Relaxed structures: P63mc GaN(10-10) on P63/mmc MoTe2(0001)

2 cells of GaN(10-10) on 3 of MoTe2(0001), with [1-213] along [1-100]; the film is strained by +2.6% and −3.5% in the plane and +0.6% along its normal. The learned potential PET-MAD placed the film on the substrate, for up to three pairs of terminations. DFT then relaxed up to 6 Å on each side of the interface, with the rest of the substrate held and the rest of the film rigid, and the same atoms of each slab alone.

The strained slab of P63mc GaN(10-10) alone (28 Ga and 28 N atoms), relaxed in r2SCAN+rVV10:
56
Lattice="0 6.1415 0 -5.3187 -3.0708 0 0 0 30.72" pbc="T T F"
N -2.272 1.274 6.59
N -4.931 2.809 6.59
Ga -4.038 -1.785 6.86
Ga -1.378 2.821 6.86
Ga -1.28 -0.079 7.417
Ga -3.939 1.456 7.417
N -4.922 -0.245 7.506
N -2.262 4.361 7.506
N -0.947 0.498 9.334
N -3.607 2.034 9.334
Ga -5.289 -0.881 9.391
Ga -2.629 3.726 9.391
N -3.601 -1.028 10.295
Ga -2.612 0.685 10.27
Ga -5.271 2.221 10.27
N -0.941 3.579 10.295
Ga -3.95 -1.632 12.116
N -2.276 1.27 12.103
N -4.936 2.805 12.103
Ga -1.29 2.975 12.116
N -4.935 -0.266 13.07
Ga -1.291 -0.095 13.057
Ga -3.951 1.44 13.057
N -2.275 4.34 13.07
Ga -5.28 -0.864 14.89
N -0.947 0.502 14.876
N -3.606 2.038 14.876
Ga -2.62 3.742 14.89
N -3.605 -1.034 15.844
Ga -2.621 0.672 15.83
Ga -5.28 2.208 15.83
N -0.946 3.572 15.844
N -2.276 1.27 17.65
N -4.936 2.805 17.65
Ga -3.95 -1.632 17.663
Ga -1.29 2.975 17.663
N -4.935 -0.266 18.617
Ga -1.291 -0.095 18.604
Ga -3.951 1.44 18.604
N -2.275 4.34 18.617
Ga -5.27 -0.851 20.447
N -0.941 0.508 20.424
N -3.6 2.044 20.424
Ga -2.611 3.755 20.447
Ga -2.63 0.653 21.324
Ga -5.29 2.189 21.324
N -3.606 -1.04 21.39
N -0.947 3.566 21.39
N -2.261 1.286 23.215
N -4.921 2.821 23.215
Ga -3.94 -1.618 23.299
Ga -1.28 2.988 23.299
Ga -1.378 -0.257 23.853
Ga -4.038 1.279 23.853
N -4.933 -0.266 24.137
N -2.273 4.34 24.137
